Relaxed structures: F-43m GaN(111)A on R3m MoS2(0001)

4 cells of GaN(111)A on 4 of MoS2(0001), with [01-1] along [1-210]; the film is strained by −0.1% and −0.1% in the plane and +0.1% along its normal. The learned potential PET-MAD placed the film on the substrate, for up to three pairs of terminations. DFT then relaxed up to 6 Å on each side of the interface, with the rest of the substrate held and the rest of the film rigid, and the same atoms of each slab alone.

The interface (36 Ga, 16 Mo, 36 N and 32 S atoms), relaxed in r2SCAN+rVV10:
120
Lattice="6.3551 0 0 -3.1776 5.5037 0 0 0 60.48" pbc="T T F"
S 1.587 0.926 7.462
S 4.764 0.926 7.462
S -0.002 3.678 7.462
S 3.175 3.678 7.462
Mo -0.002 0.008 9.016
Mo 3.175 0.008 9.016
Mo -1.591 2.76 9.016
Mo 1.586 2.76 9.016
S 1.587 0.927 10.57
S 4.764 0.927 10.57
S -0.002 3.679 10.57
S 3.176 3.679 10.57
S 0 0 13.605
S 3.178 0 13.605
S -1.589 2.752 13.605
S 1.589 2.752 13.605
Mo 0 1.835 15.159
Mo 3.178 1.835 15.159
Mo -1.589 4.586 15.159
Mo 1.589 4.586 15.159
S 0 0 16.715
S 3.178 0 16.715
S -1.589 2.752 16.715
S 1.589 2.752 16.715
S 0 1.835 19.808
S 3.178 1.835 19.808
S -1.589 4.586 19.808
S 1.589 4.586 19.808
Mo 1.589 0.917 21.362
Mo 4.766 0.917 21.362
Mo 0 3.669 21.362
Mo 3.178 3.669 21.362
S 0 1.835 22.917
S 3.178 1.835 22.917
S -1.589 4.586 22.917
S 1.589 4.586 22.917
S 0.008 0.019 25.92
S -1.563 2.74 25.929
S 1.579 2.74 25.92
S 0.012 5.5 25.976
Mo 0.013 1.83 27.484
Mo 3.179 1.91 27.494
Mo 1.673 4.541 27.495
Mo -1.651 4.553 27.495
S 0.012 5.5 28.845
S 1.624 2.764 29.141
S 4.748 2.766 29.136
S 3.187 5.471 29.142
N 0.01 5.503 30.439
Ga 3.186 3.67 31.578
Ga 1.69 0.864 31.662
Ga 4.682 0.864 31.662
Ga 0.008 3.778 31.663
N 0.008 1.836 32.1
N 3.186 1.88 32.359
N -1.62 4.565 32.36
N 1.636 4.564 32.36
Ga 0.009 1.835 34.19
Ga 3.186 1.847 34.28
Ga -1.591 4.58 34.281
Ga 1.609 4.58 34.281
N 0.009 0.02 34.893
N 3.187 0 34.898
N -1.563 2.742 34.892
N 1.581 2.742 34.892
Ga 0.009 0 36.846
Ga 3.187 0 36.846
Ga -1.58 2.752 36.846
Ga 1.598 2.752 36.846
N 1.598 0.917 37.496
N 4.776 0.917 37.496
N 0.009 3.669 37.496
N 3.187 3.669 37.496
Ga 1.598 0.917 39.444
Ga 4.776 0.917 39.444
Ga 0.009 3.669 39.444
Ga 3.187 3.669 39.444
N 0.009 1.834 40.094
N 3.187 1.834 40.094
N -1.579 4.586 40.094
N 1.598 4.586 40.094
Ga 0.009 1.834 42.043
Ga 3.187 1.834 42.043
Ga -1.579 4.586 42.043
Ga 1.598 4.586 42.043
N 0.009 0 42.693
N 3.187 0 42.693
N -1.58 2.752 42.693
N 1.598 2.752 42.693
Ga 0.009 0 44.642
Ga 3.187 0 44.642
Ga -1.58 2.752 44.642
Ga 1.598 2.752 44.642
N 1.598 0.917 45.291
N 4.776 0.917 45.291
N 0.009 3.669 45.291
N 3.187 3.669 45.291
Ga 1.598 0.917 47.24
Ga 4.776 0.917 47.24
Ga 0.009 3.669 47.24
Ga 3.187 3.669 47.24
N 0.009 1.834 47.89
N 3.187 1.834 47.89
N -1.579 4.586 47.89
N 1.598 4.586 47.89
Ga 0.01 1.816 49.842
Ga 3.188 1.836 49.812
Ga -1.596 4.598 49.841
Ga 1.617 4.598 49.841
N 0.011 0.002 50.461
N -1.562 2.764 50.48
N 1.582 2.763 50.481
N 0.01 5.485 50.48
Ga 3.191 0.255 52.411
Ga 1.82 2.628 52.412
Ga 4.561 2.63 52.413
Ga 0.012 0.004 52.482
N 1.575 0.904 53.026
N 4.806 0.906 53.027
N 3.189 3.703 53.029

The strained slab of F-43m GaN(111)A alone (36 Ga and 36 N atoms), relaxed in r2SCAN+rVV10:
72
Lattice="6.3551 0 0 -3.1776 5.5037 0 0 0 35.84" pbc="T T F"
N 0.014 5.503 6.588
Ga 1.775 0.818 7.695
Ga 4.608 0.818 7.695
Ga 0.014 3.866 7.695
N 0.014 1.834 8.128
Ga 3.192 3.669 8.299
N 3.192 1.858 8.598
N -1.595 4.575 8.597
N 1.623 4.574 8.597
Ga 0.014 1.835 10.281
Ga 3.191 1.828 10.516
Ga -1.569 4.591 10.515
Ga 1.596 4.59 10.515
N 0.013 0.034 11.095
N 3.191 0.001 11.127
N -1.546 2.736 11.095
N 1.573 2.736 11.095
Ga 0.013 0.002 13.051
Ga 3.19 0.002 13.051
Ga -1.576 2.753 13.051
Ga 1.601 2.753 13.051
N 1.601 0.919 13.701
N 4.779 0.919 13.701
N 0.013 3.671 13.701
N 3.19 3.671 13.701
Ga 1.601 0.919 15.65
Ga 4.779 0.919 15.65
Ga 0.013 3.671 15.65
Ga 3.19 3.671 15.65
N 0.013 1.836 16.299
N 3.19 1.836 16.299
N -1.576 4.588 16.299
N 1.601 4.588 16.299
Ga 0.013 1.836 18.248
Ga 3.19 1.836 18.248
Ga -1.576 4.588 18.248
Ga 1.601 4.588 18.248
N 0.013 0.002 18.898
N 3.19 0.002 18.898
N -1.576 2.753 18.898
N 1.601 2.753 18.898
Ga 0.013 0.002 20.847
Ga 3.19 0.002 20.847
Ga -1.576 2.753 20.847
Ga 1.601 2.753 20.847
N 1.601 0.919 21.497
N 4.779 0.919 21.497
N 0.013 3.671 21.497
N 3.19 3.671 21.497
Ga 1.601 0.919 23.445
Ga 4.779 0.919 23.445
Ga 0.013 3.671 23.445
Ga 3.19 3.671 23.445
N 0.013 1.836 24.095
N 3.19 1.836 24.095
N -1.576 4.588 24.095
N 1.601 4.588 24.095
Ga 0.013 1.818 26.047
Ga 3.191 1.838 26.017
Ga -1.593 4.6 26.046
Ga 1.62 4.6 26.047
N 0.014 0.003 26.666
N -1.558 2.766 26.685
N 1.586 2.765 26.686
N 0.014 5.487 26.686
Ga 3.195 0.257 28.616
Ga 1.824 2.63 28.617
Ga 4.564 2.632 28.618
Ga 0.016 0.006 28.687
N 1.579 0.905 29.232
N 4.81 0.907 29.232
N 3.192 3.705 29.234

The interface (36 Ga, 16 Mo, 36 N and 32 S atoms), relaxed in r2SCAN+rVV10:
120
Lattice="6.3551 0 0 -3.1776 5.5037 0 0 0 60.48" pbc="T T F"
S 1.587 0.926 6.597
S 4.764 0.926 6.597
S -0.002 3.678 6.597
S 3.175 3.678 6.597
Mo -0.002 0.008 8.151
Mo 3.175 0.008 8.151
Mo -1.591 2.76 8.151
Mo 1.586 2.76 8.151
S 1.587 0.927 9.705
S 4.764 0.927 9.705
S -0.002 3.679 9.705
S 3.176 3.679 9.705
S 0 0 12.74
S 3.178 0 12.74
S -1.589 2.752 12.74
S 1.589 2.752 12.74
Mo 0 1.835 14.294
Mo 3.178 1.835 14.294
Mo -1.589 4.586 14.294
Mo 1.589 4.586 14.294
S 0 0 15.849
S 3.178 0 15.849
S -1.589 2.752 15.849
S 1.589 2.752 15.849
S 0 1.835 18.943
S 3.178 1.835 18.943
S -1.589 4.586 18.943
S 1.589 4.586 18.943
Mo 1.589 0.917 20.497
Mo 4.766 0.917 20.497
Mo 0 3.669 20.497
Mo 3.178 3.669 20.497
S 0 1.835 22.052
S 3.178 1.835 22.052
S -1.589 4.586 22.052
S 1.589 4.586 22.052
S 1.6 0.91 25.117
S 4.777 0.91 25.094
S 0.012 3.662 25.117
S 3.189 3.662 25.117
Mo 3.213 0.005 26.663
Mo 6.343 0.006 26.663
Mo 1.601 2.744 26.667
Mo 4.779 2.717 26.663
S 1.6 0.902 28.194
S 0.006 3.665 28.195
S 3.196 3.665 28.194
S 4.777 0.91 28.251
Ga 1.604 0.949 30.794
Ga 0.048 3.639 30.792
Ga 3.156 3.636 30.794
N 0.015 1.825 31.177
N 3.193 1.823 31.176
N -1.575 4.576 31.175
N 1.603 4.574 31.177
Ga 0 1.816 33.112
Ga 3.206 1.816 33.111
Ga 1.603 4.592 33.112
Ga -1.575 4.576 33.2
N -1.575 2.74 33.785
N 1.603 2.741 33.798
N -3.166 5.494 33.785
N 0.016 5.494 33.785
Ga -1.575 2.742 35.733
Ga 1.603 2.742 35.733
Ga -3.164 5.493 35.733
Ga 0.014 5.493 35.733
N 1.603 0.907 36.383
N 4.78 0.907 36.383
N 0.014 3.659 36.383
N 3.192 3.659 36.383
Ga 1.603 0.907 38.332
Ga 4.78 0.907 38.332
Ga 0.014 3.659 38.332
Ga 3.192 3.659 38.332
N 0.014 1.824 38.982
N 3.192 1.824 38.982
N -1.575 4.576 38.982
N 1.603 4.576 38.982
Ga 0.014 1.824 40.931
Ga 3.192 1.824 40.931
Ga -1.575 4.576 40.931
Ga 1.603 4.576 40.931
N -1.575 2.742 41.58
N 1.603 2.742 41.58
N -3.164 5.493 41.58
N 0.014 5.493 41.58
Ga -1.575 2.742 43.529
Ga 1.603 2.742 43.529
Ga -3.164 5.493 43.529
Ga 0.014 5.493 43.529
N 1.603 0.907 44.179
N 4.78 0.907 44.179
N 0.014 3.659 44.179
N 3.192 3.659 44.179
Ga 1.603 0.907 46.128
Ga 4.78 0.907 46.128
Ga 0.014 3.659 46.128
Ga 3.192 3.659 46.128
N 0.014 1.824 46.777
N 3.192 1.824 46.777
N -1.575 4.576 46.777
N 1.603 4.576 46.777
Ga 0.015 1.821 48.746
Ga 3.194 1.826 48.746
Ga -1.578 4.581 48.746
Ga 1.609 4.58 48.746
N -1.567 2.748 49.345
N 1.597 2.747 49.345
N -3.162 5.496 49.346
N 0.015 5.487 49.345
Ga 3.193 0.023 51.349
Ga 1.632 2.727 51.35
Ga 4.756 2.728 51.352
Ga -3.162 5.493 51.411
N 1.602 0.907 51.816
N 4.784 0.906 51.816
N 3.193 3.659 51.817
N 0.017 3.66 51.943
Ga 0.025 3.688 53.871

The strained slab of F-43m GaN(111)A alone (36 Ga and 36 N atoms), relaxed in r2SCAN+rVV10:
72
Lattice="6.3551 0 0 -3.1776 5.5037 0 0 0 38.4" pbc="T T F"
Ga 1.606 0.967 7.702
Ga 0.066 3.629 7.701
Ga 3.142 3.627 7.701
N -0.006 1.811 7.989
N 3.218 1.81 7.989
N -1.573 4.576 7.979
N 1.605 4.601 7.989
Ga 0.001 1.817 9.938
Ga 3.207 1.817 9.938
Ga 1.604 4.593 9.938
Ga -1.574 4.576 10.04
N -1.574 2.74 10.612
N 1.604 2.742 10.633
N -3.165 5.495 10.612
N 0.017 5.495 10.612
Ga -1.575 2.743 12.565
Ga 1.603 2.743 12.565
Ga -3.163 5.495 12.565
Ga 0.014 5.495 12.565
N 1.603 0.909 13.214
N 4.781 0.909 13.214
N 0.014 3.66 13.214
N 3.192 3.66 13.214
Ga 1.603 0.909 15.163
Ga 4.781 0.909 15.163
Ga 0.014 3.66 15.163
Ga 3.192 3.66 15.163
N 0.014 1.826 15.813
N 3.192 1.826 15.813
N -1.575 4.578 15.813
N 1.603 4.578 15.813
Ga 0.014 1.826 17.762
Ga 3.192 1.826 17.762
Ga -1.575 4.578 17.762
Ga 1.603 4.578 17.762
N -1.575 2.743 18.412
N 1.603 2.743 18.412
N -3.163 5.495 18.412
N 0.014 5.495 18.412
Ga -1.575 2.743 20.36
Ga 1.603 2.743 20.36
Ga -3.163 5.495 20.36
Ga 0.014 5.495 20.36
N 1.603 0.909 21.01
N 4.781 0.909 21.01
N 0.014 3.66 21.01
N 3.192 3.66 21.01
Ga 1.603 0.909 22.959
Ga 4.781 0.909 22.959
Ga 0.014 3.66 22.959
Ga 3.192 3.66 22.959
N 0.014 1.826 23.609
N 3.192 1.826 23.609
N -1.575 4.578 23.609
N 1.603 4.578 23.609
Ga 0.016 1.822 25.577
Ga 3.194 1.828 25.577
Ga -1.578 4.582 25.577
Ga 1.609 4.582 25.577
N -1.567 2.749 26.176
N 1.598 2.748 26.176
N -3.162 5.497 26.177
N 0.016 5.489 26.176
Ga 3.193 0.025 28.18
Ga 1.633 2.728 28.181
Ga 4.757 2.729 28.183
Ga -3.162 5.495 28.242
N 1.602 0.908 28.648
N 4.784 0.908 28.647
N 3.194 3.661 28.648
N 0.017 3.662 28.774
Ga 0.026 3.689 30.703
